Relaxed structures from a DFT study of an adlayer of NO on Al/Co-terminated CoAl(110)

They can include metastable forms and reference structures, such as a clean host or a free molecule. Learned potentials proposed many of the starting structures, and made any amorphous part.

A slab (Al32Co32N16O16), relaxed in rev-vdW-DF2 with the first 32 atoms held:
96
Lattice="9.8332 0 0 -3.2777 9.2708 0 0 0 22.5" pbc="T T F"
Al 0 0 6
Co 2.458 0 6
Al 4.917 0 6
Co 7.375 0 6
Co -0.819 2.318 6
Al 1.639 2.318 6
Co 4.097 2.318 6
Al 6.555 2.318 6
Al -1.639 4.635 6
Co 0.819 4.635 6
Al 3.278 4.635 6
Co 5.736 4.635 6
Co -2.458 6.953 6
Al 0 6.953 6
Co 2.458 6.953 6
Al 4.917 6.953 6
Co 0.819 1.159 8.007
Al 3.278 1.159 8.007
Co 5.736 1.159 8.007
Al 8.194 1.159 8.007
Al 0 3.477 8.007
Co 2.458 3.477 8.007
Al 4.917 3.477 8.007
Co 7.375 3.477 8.007
Co -0.819 5.794 8.007
Al 1.639 5.794 8.007
Co 4.097 5.794 8.007
Al 6.555 5.794 8.007
Al -1.639 8.112 8.007
Co 0.819 8.112 8.007
Al 3.278 8.112 8.007
Co 5.736 8.112 8.007
Al 4.911 0 9.984
Al 9.828 0 9.984
Al 1.582 2.31 9.966
Co 4.042 2.314 10.032
Al 6.498 2.311 9.966
Co 8.958 2.314 10.032
Al -1.636 4.649 10
Al 3.28 4.649 10
Al 0.037 6.96 10.016
Al 4.954 6.96 10.016
Co -0.821 9.262 10.019
Co 4.096 9.262 10.019
Co 0.83 4.66 10.102
Co 5.746 4.66 10.103
Co -2.42 6.966 10.052
Co 2.497 6.966 10.052
Al 3.155 1.171 11.962
Al 8.071 1.171 11.962
Al -0.242 3.493 11.96
Al 4.674 3.494 11.96
Al 1.908 5.799 12.017
Al 6.824 5.799 12.018
Al -1.592 8.164 11.988
Al 3.325 8.165 11.988
Co 0.664 1.181 12.148
Co 5.58 1.182 12.149
Co 2.137 3.329 12.147
Co 7.054 3.329 12.147
Co 0.878 8.213 12.174
Co 5.794 8.213 12.174
Co -0.478 6.014 12.306
Co 4.438 6.016 12.305
N 1.65 2.127 13.42
N 4.098 2.078 13.445
N 6.566 2.128 13.42
N 9.014 2.076 13.445
N 0.831 6.775 13.447
N 5.748 6.775 13.447
N -2.813 9.059 13.389
N -0.38 9.093 13.418
N 2.103 9.06 13.389
N 4.537 9.094 13.418
N -0.317 4.52 13.525
N 4.6 4.521 13.525
N 2.156 4.552 13.501
N 7.072 4.552 13.501
N -1.662 6.814 13.499
N 3.254 6.814 13.499
O 4.129 2.049 14.643
O 9.046 2.048 14.644
O 1.669 2.078 14.605
O 6.585 2.077 14.605
O 0.833 6.803 14.647
O 5.75 6.803 14.647
O -2.804 9.066 14.586
O -0.347 9.081 14.626
O 2.113 9.067 14.586
O 4.57 9.081 14.626
O -0.344 4.508 14.713
O 2.176 4.54 14.69
O 4.573 4.51 14.714
O 7.093 4.539 14.69
O -1.646 6.829 14.694
O 3.27 6.829 14.694

A slab (Al32Co32N16O16), relaxed in rev-vdW-DF2 with the first 32 atoms held:
96
Lattice="9.8332 0 0 -3.2777 9.2708 0 0 0 22.5" pbc="T T F"
Al 0 0 6
Co 2.458 0 6
Al 4.917 0 6
Co 7.375 0 6
Co -0.819 2.318 6
Al 1.639 2.318 6
Co 4.097 2.318 6
Al 6.555 2.318 6
Al -1.639 4.635 6
Co 0.819 4.635 6
Al 3.278 4.635 6
Co 5.736 4.635 6
Co -2.458 6.953 6
Al 0 6.953 6
Co 2.458 6.953 6
Al 4.917 6.953 6
Co 0.819 1.159 8.007
Al 3.278 1.159 8.007
Co 5.736 1.159 8.007
Al 8.194 1.159 8.007
Al 0 3.477 8.007
Co 2.458 3.477 8.007
Al 4.917 3.477 8.007
Co 7.375 3.477 8.007
Co -0.819 5.794 8.007
Al 1.639 5.794 8.007
Co 4.097 5.794 8.007
Al 6.555 5.794 8.007
Al -1.639 8.112 8.007
Co 0.819 8.112 8.007
Al 3.278 8.112 8.007
Co 5.736 8.112 8.007
Al 1.638 2.318 9.949
Al 6.555 2.318 9.949
Co 2.493 0 10.047
Co 7.409 0 10.047
Co -0.819 2.318 10.028
Co 4.097 2.318 10.028
Co 0.784 4.637 10.047
Al 3.249 4.643 9.994
Co 5.701 4.637 10.046
Al 8.165 4.643 9.994
Al 0 6.954 10.006
Al 4.917 6.954 10.006
Al -3.25 9.264 9.995
Al 1.667 9.264 9.995
Co -2.458 6.954 10.117
Co 2.458 6.954 10.117
Al 3.333 1.204 11.985
Al 8.249 1.204 11.985
Al -0.061 3.436 11.986
Al 4.856 3.436 11.986
Al 1.401 5.81 11.998
Al 6.318 5.81 11.998
Al -1.403 8.099 11.999
Al 3.514 8.099 11.999
Co 0.929 1.196 12.088
Co 5.845 1.196 12.088
Co 2.344 3.446 12.086
Co 7.26 3.445 12.086
Co -1.131 5.57 12.292
Co 3.785 5.571 12.292
Co 1.128 8.342 12.293
Co 6.045 8.342 12.293
N 1.645 2.318 13.372
N 6.562 2.318 13.372
N 2.696 4.636 13.45
N 7.612 4.636 13.45
N -2.687 9.268 13.449
N 2.23 9.268 13.45
N -0.812 2.314 13.464
N 4.105 2.314 13.464
N 0.198 4.692 13.483
N 5.114 4.692 13.483
N 1.236 6.922 13.535
N 6.152 6.922 13.535
N -1.236 6.987 13.536
N 3.681 6.987 13.536
N -0.19 9.22 13.485
N 4.726 9.22 13.485
O 0.643 0.004 14.637
O 5.56 0.003 14.637
O 1.647 2.316 14.558
O 6.564 2.316 14.558
O 2.644 4.63 14.637
O 7.56 4.63 14.637
O -0.809 2.312 14.668
O 4.108 2.312 14.668
O 0.179 4.683 14.685
O 5.096 4.683 14.685
O 1.193 6.924 14.725
O 6.11 6.925 14.724
O -1.194 6.98 14.725
O 3.723 6.98 14.725
O -0.171 9.229 14.687
O 4.746 9.229 14.687
